Relaxed surfaces of Ag3DyTe3 (R-3)

Miller indices refer to the conventional cell with roughly a = 7.8 Å, c = 21.9 Å. A slab's termination, or an adsorbate's site, needn't be the most stable one. Unless it was free, the lattice is the bulk crystal's, which may come from another functional.

A (2-1-13) slab (24 Ag, 8 Dy and 24 Te atoms), relaxed in r2SCAN+rVV10 with the first 26 atoms held:
56
Lattice="8.5789 0 0 3.4816 12.9262 0 0 0 27.8218" pbc="T T F"
Ag 3.076 6.301 11.32
Ag 1.858 1.654 11.38
Te 4.026 3.542 11.717
Te 5.285 7.914 11.866
Te 6.393 12.042 11.858
Dy 5.427 0.849 12.214
Dy 6.633 5.145 12.189
Te 9.15 6.879 12.545
Te 10.257 11.006 12.537
Te 8.034 2.452 12.686
Ag 1.624 4.34 13.023
Ag 3.887 12.619 13.084
Ag 2.905 8.502 13.315
Ag 4.059 3.487 14.506
Ag 6.558 12.295 14.738
Ag 5.339 7.648 14.799
Te 7.508 9.537 15.135
Te 5.285 0.982 15.284
Te 6.393 5.11 15.276
Dy 8.909 6.843 15.632
Dy 10.115 11.14 15.608
Te 1.678 4.074 15.956
Te 4.052 12.873 15.964
Te 2.937 8.446 16.105
Ag 5.106 10.335 16.441
Ag 3.887 5.687 16.502
Te 4.182 10.398 8.045
Te 1.674 1.764 8.27
Te 2.973 6.184 8.275
Te 7.971 9.416 8.411
Ag 10.649 8.723 8.73
Ag 11.779 12.863 8.929
Dy 5.471 7.69 8.988
Dy 6.561 12.134 8.952
Te 5.651 0.849 9.138
Te 6.873 5.049 9.123
Ag 8.994 6.68 9.632
Ag 1.84 4.126 9.755
Ag 9.699 11.141 9.774
Ag 7.976 2.594 9.905
Ag 3.914 10.465 10.848
Ag 3.049 1.524 16.974
Ag 7.566 9.394 17.917
Ag 5.843 0.847 18.048
Ag 5.123 7.863 18.067
Ag 6.548 5.309 18.189
Te 8.669 6.939 18.699
Te 9.891 11.139 18.683
Dy 1.492 4.299 18.833
Ag 7.244 12.052 18.893
Dy 3.884 12.781 18.87
Ag 4.894 3.266 19.092
Te 7.571 2.572 19.411
Te 3.99 5.804 19.547
Te 5.289 10.224 19.552
Te 2.781 1.591 19.777

A (2-1-16) slab (24 Ag, 8 Dy and 24 Te atoms), relaxed in r2SCAN+rVV10 with the first 28 atoms held:
56
Lattice="11.547 0 0 -5.1733 12.3469 0 0 0 24.1224" pbc="T T F"
Ag 0.55 0.394 10.329
Te 9.649 1.729 10.415
Te 7.992 5.668 10.408
Ag -2.72 8.33 10.376
Te 6.347 9.911 10.524
Ag -0.91 4.5 10.556
Dy 3.542 11.16 10.713
Dy 5.233 7.031 10.751
Ag 3.311 1.344 10.908
Te 2.428 8.28 10.94
Te 4.298 4.115 11.049
Te 5.956 0.176 11.055
Ag 1.85 5.45 11.135
Ag -0.052 9.861 11.088
Ag 2.453 3.24 13.035
Ag 0.55 7.652 12.987
Te 1.618 0.578 13.067
Te -1.898 8.987 13.073
Te -0.027 4.821 13.183
Ag -0.91 11.757 13.215
Dy 10.406 1.941 13.41
Dy 8.715 6.071 13.371
Te 7.601 3.191 13.598
Ag 3.311 8.601 13.566
Ag 5.121 4.772 13.746
Te 5.956 7.433 13.714
Te 4.298 11.372 13.708
Ag 7.024 0.36 13.794
Te 5.754 2.398 6.73
Te 4.893 6.539 7.694
Te 2.907 11.224 7.679
Te 2.42 1.016 8.189
Dy 3.495 3.958 8.225
Te 0.831 5.252 8.243
Dy 0.085 12.044 8.236
Te -0.866 9.236 8.308
Ag 7.811 1.664 8.376
Ag 6.688 4.373 8.367
Ag 4.568 9.165 8.452
Ag -1.494 6.553 8.707
Ag 0.266 2.687 8.816
Ag -3.012 10.747 9.026
Ag 5.413 2.354 15.096
Ag 2.135 10.415 15.306
Ag 3.894 6.548 15.416
Ag 9.379 3.936 15.671
Ag 6.136 11.438 15.747
Te 3.266 3.865 15.814
Ag 7.26 8.728 15.755
Dy 2.316 1.058 15.886
Te 1.57 7.849 15.88
Dy -1.095 9.143 15.898
Te -0.019 12.085 15.933
Te -0.506 1.877 16.444
Te -2.492 6.562 16.428
Te -3.354 10.704 17.392

A (10-11) slab (12 Ag, 4 Dy and 12 Te atoms), relaxed in r2SCAN+rVV10 with the first 10 atoms held:
28
Lattice="7.7289 0 0 -3.8645 7.6592 0 0 0 27.1978" pbc="T T F"
Dy 0 2.179 11.472
Te 2.635 0.691 12.022
Ag 1.421 7.073 12.157
Ag -1.091 5.613 12.8
Te 1.397 4.394 13.125
Te 6.332 1.315 14.073
Ag 1.091 0.096 14.397
Ag 2.443 6.296 15.041
Te 5.093 5.019 15.176
Dy 0 3.53 15.726
Te -1.309 6.897 7.585
Ag 1.087 5.893 8.382
Te 1.382 3.073 8.745
Ag -1.118 4.389 8.972
Dy 3.746 1.279 9.4
Te 6.56 0.038 9.691
Ag -2.4 6.556 10.216
Ag 2.606 4.901 10.522
Te 5.096 3.697 11.085
Te 2.633 2.012 16.113
Ag 5.123 0.809 16.676
Ag -1.464 6.813 16.982
Te 1.169 5.672 17.507
Dy 3.983 4.431 17.798
Ag 1.118 1.321 18.226
Te 6.347 2.636 18.452
Ag 2.778 7.476 18.816
Te -2.555 6.472 19.613

A (0001) slab (12 Ag, 4 Dy and 12 Te atoms), relaxed in r2SCAN+rVV10:
28
Lattice="7.7289 0 0 -3.8645 6.6934 0 0 0 28.4103" pbc="T T F"
Ag 5.024 0.001 8.209
Ag 1.353 2.342 8.209
Ag 5.216 4.35 8.209
Te 2.479 -0.001 8.847
Te -1.239 2.147 8.847
Te 2.624 4.547 8.847
Dy 3.864 2.231 10.534
Dy 0 4.462 10.542
Te 1.24 2.15 12.154
Te -2.623 4.545 12.154
Te 1.383 6.692 12.154
Ag -1.356 2.408 13.416
Ag 2.457 4.316 13.416
Ag -1.102 6.664 13.416
Ag 5.272 0.147 14.994
Ag 1.356 2.055 14.994
Ag 4.966 4.492 14.994
Te -1.24 2.312 16.256
Te 2.482 4.463 16.256
Te -1.242 6.611 16.256
Dy 0 0 17.868
Dy 3.864 2.231 17.876
Te 1.239 2.315 19.564
Te -2.479 4.463 19.564
Te 1.24 6.609 19.564
Ag 2.513 0.112 20.201
Ag 6.376 2.12 20.201
Ag 2.705 4.461 20.201

A (2-1-13) slab (36 Ag, 12 Dy and 36 Te atoms), relaxed in r2SCAN+rVV10 with the first 28 atoms held:
84
Lattice="8.5789 0 0 3.4816 12.9262 0 0 0 34.6582" pbc="T T F"
Ag 4.059 3.487 14.506
Ag 6.558 12.295 14.738
Ag 5.339 7.648 14.799
Te 7.508 9.537 15.135
Te 5.285 0.982 15.284
Te 6.393 5.11 15.276
Dy 8.909 6.843 15.632
Dy 10.115 11.14 15.608
Te 1.678 4.074 15.956
Te 4.052 12.873 15.964
Te 2.937 8.446 16.105
Ag 5.106 10.335 16.441
Ag 3.887 5.687 16.502
Ag 2.905 1.57 16.734
Ag 7.54 9.481 17.924
Ag 5.339 0.716 18.217
Ag 6.558 5.363 18.156
Te 7.508 2.605 18.554
Te 8.767 6.977 18.703
Te 9.874 11.104 18.695
Dy 1.536 4.208 19.026
Dy 3.812 12.837 19.051
Te 4.052 5.941 19.382
Te 5.16 10.068 19.374
Te 2.937 1.514 19.523
Ag 5.106 3.403 19.86
Ag 7.369 11.682 19.92
Ag 6.386 7.564 20.152
Te 4.182 10.424 8.041
Te 1.698 1.762 8.171
Te 2.993 6.208 8.162
Te 8 9.424 8.432
Ag 10.675 8.724 8.814
Te 6.847 5.076 9.037
Dy 5.481 7.749 9.019
Dy 6.585 12.115 8.99
Ag 11.814 12.901 9
Te 5.673 0.849 9.109
Ag 8.999 6.626 9.589
Ag 2.049 4.086 9.727
Ag 9.717 11.159 9.818
Ag 7.986 2.694 9.875
Ag 3.952 10.49 10.842
Ag 1.721 1.491 11.035
Ag 2.973 6.566 11.002
Te 4.074 3.519 11.747
Te 5.265 7.968 11.912
Te 6.373 12.015 11.909
Dy 6.681 5.135 12.075
Dy 5.509 0.844 12.164
Te 9.143 6.906 12.538
Te 10.306 10.955 12.557
Te 8.093 2.468 12.684
Ag 1.697 4.415 12.959
Ag 3.863 12.659 13.051
Ag 2.864 8.395 13.343
Ag 7.581 2.655 21.315
Ag 10.063 11.318 21.608
Ag 8.747 6.636 21.699
Te 2.351 8.583 21.974
Te 0.139 0.095 22.101
Te 1.302 4.144 22.12
Dy 4.936 10.207 22.494
Dy 3.764 5.916 22.583
Te 5.18 3.083 22.746
Te 7.553 11.962 22.749
Te 6.37 7.532 22.911
Ag 8.724 9.559 23.623
Ag 7.472 4.485 23.657
Ag 6.493 0.561 23.816
Ag 2.459 8.357 24.783
Ag 4.21 12.818 24.841
Ag 8.396 6.965 24.931
Ag 1.446 4.425 25.069
Te 4.772 10.202 25.549
Dy 4.964 3.302 25.639
Te 3.598 5.975 25.621
Ag 10.691 11.076 25.658
Dy 7.341 11.862 25.669
Ag 8.348 2.327 25.844
Te 2.445 1.627 26.226
Te 7.452 4.842 26.496
Te 8.746 9.289 26.487
Te 6.263 0.627 26.617

A (10-11) slab (18 Ag, 6 Dy and 18 Te atoms), relaxed in r2SCAN+rVV10 with the first 18 atoms held:
42
Lattice="7.7289 0 0 -3.8645 7.6592 0 0 0 33.601" pbc="T T F"
Ag -1.091 5.613 12.8
Te 1.397 4.394 13.125
Te 6.332 1.315 14.073
Ag 1.091 0.096 14.397
Ag 2.443 6.296 15.041
Te 5.093 5.019 15.176
Dy 0 3.53 15.726
Te 2.626 1.935 16.11
Ag 5.217 0.813 16.752
Ag -1.352 6.846 16.849
Te 1.238 5.724 17.491
Dy 3.864 4.129 17.875
Te -1.229 2.64 18.425
Ag 1.421 1.363 18.56
Ag 2.774 7.563 19.204
Te -2.467 6.344 19.528
Te 2.467 3.265 20.476
Ag 4.955 2.046 20.801
Te -1.321 6.925 7.616
Ag 1.084 5.926 8.384
Te 1.393 3.097 8.721
Ag -1.114 4.413 8.976
Dy 3.734 1.276 9.468
Te 6.565 0.063 9.689
Ag -2.39 6.58 10.249
Ag 2.585 4.915 10.523
Te 5.079 3.719 11.08
Dy 0.001 2.283 11.409
Te 2.626 0.686 12.106
Ag 1.431 7.085 12.127
Ag 2.434 0.574 21.474
Te 1.239 6.973 21.495
Dy 3.864 5.377 22.192
Te -1.215 3.94 22.521
Ag 1.28 2.744 23.078
Ag 6.254 1.079 23.352
Te -2.701 7.596 23.912
Dy 0.131 6.384 24.133
Ag 4.979 3.247 24.625
Te 2.471 4.562 24.88
Ag 2.781 1.734 25.217
Te 5.185 0.735 25.985

A (2-1-16) slab (36 Ag, 12 Dy and 36 Te atoms), relaxed in r2SCAN+rVV10 with the first 28 atoms held:
84
Lattice="11.547 0 0 -5.1733 12.3469 0 0 0 29.4398" pbc="T T F"
Ag 2.453 3.24 13.035
Ag 0.55 7.652 12.987
Te 1.618 0.578 13.067
Te -1.898 8.987 13.073
Te -0.027 4.821 13.183
Ag -0.91 11.757 13.215
Dy 10.406 1.941 13.41
Dy 8.715 6.071 13.371
Te 7.601 3.191 13.598
Ag 3.311 8.601 13.566
Ag 5.121 4.772 13.746
Te 5.956 7.433 13.714
Te 4.298 11.372 13.708
Ag 7.024 0.36 13.794
Ag 5.724 2.562 15.646
Te 3.276 3.897 15.732
Te 1.618 7.836 15.726
Ag 2.453 10.497 15.694
Te -0.027 12.078 15.842
Ag 4.263 6.668 15.873
Dy 2.341 0.981 16.03
Dy -1.141 9.198 16.069
Ag 8.484 3.512 16.225
Te -3.946 10.448 16.257
Te -0.418 2.344 16.373
Te -2.075 6.282 16.366
Ag 5.121 12.029 16.405
Ag 7.024 7.617 16.452
Te 5.779 2.439 6.772
Te 4.851 6.499 7.637
Te 2.859 11.281 7.637
Te 2.328 0.985 8.09
Te 0.724 5.191 8.096
Te -1.021 9.28 8.077
Dy 3.472 3.926 8.239
Dy 0.04 12.107 8.24
Ag 4.35 9.091 8.403
Ag 7.79 1.693 8.482
Ag 6.67 4.406 8.46
Ag 0.415 2.705 9.1
Ag -3.048 10.774 9.123
Ag 0.14 7.372 9.757
Ag -2.646 8.285 10.29
Ag 0.427 0.253 10.447
Te 8.099 5.701 10.404
Te 6.223 9.841 10.401
Te 9.69 1.849 10.461
Ag -0.874 4.751 10.536
Dy 5.305 6.935 10.631
Dy 3.506 11.264 10.607
Ag 3.15 1.331 10.771
Ag 1.84 5.318 10.885
Ag -0.358 9.967 10.852
Te 2.518 8.318 10.962
Te 5.882 0.219 11.078
Te 4.314 4.033 11.078
Te 6.866 2.703 18.362
Te 3.26 11.236 18.362
Te 5.056 6.951 18.478
Ag 7.932 5.302 18.588
Ag 5.734 9.951 18.554
Ag 9.598 1.591 18.668
Dy 4.068 4.005 18.833
Dy 2.269 8.334 18.809
Ag -3.099 10.518 18.904
Te 3.057 1.073 18.979
Ag 0.773 2.669 18.993
Te 1.351 5.428 19.039
Te -0.525 9.568 19.035
Ag -1.327 6.984 19.15
Ag 7.434 7.897 19.683
Ag 0.785 0.217 20.34
Ag -0.925 4.495 20.317
Ag 4.958 1.229 20.957
Ag 3.224 6.178 21.036
Ag 0.904 10.863 20.98
Dy 7.534 3.161 21.2
Dy 4.102 11.343 21.2
Te 10.42 1.937 21.35
Te 6.85 10.078 21.344
Te 8.595 5.989 21.363
Te 4.715 3.987 21.802
Te 2.723 8.77 21.803
Te 6.968 0.483 22.668
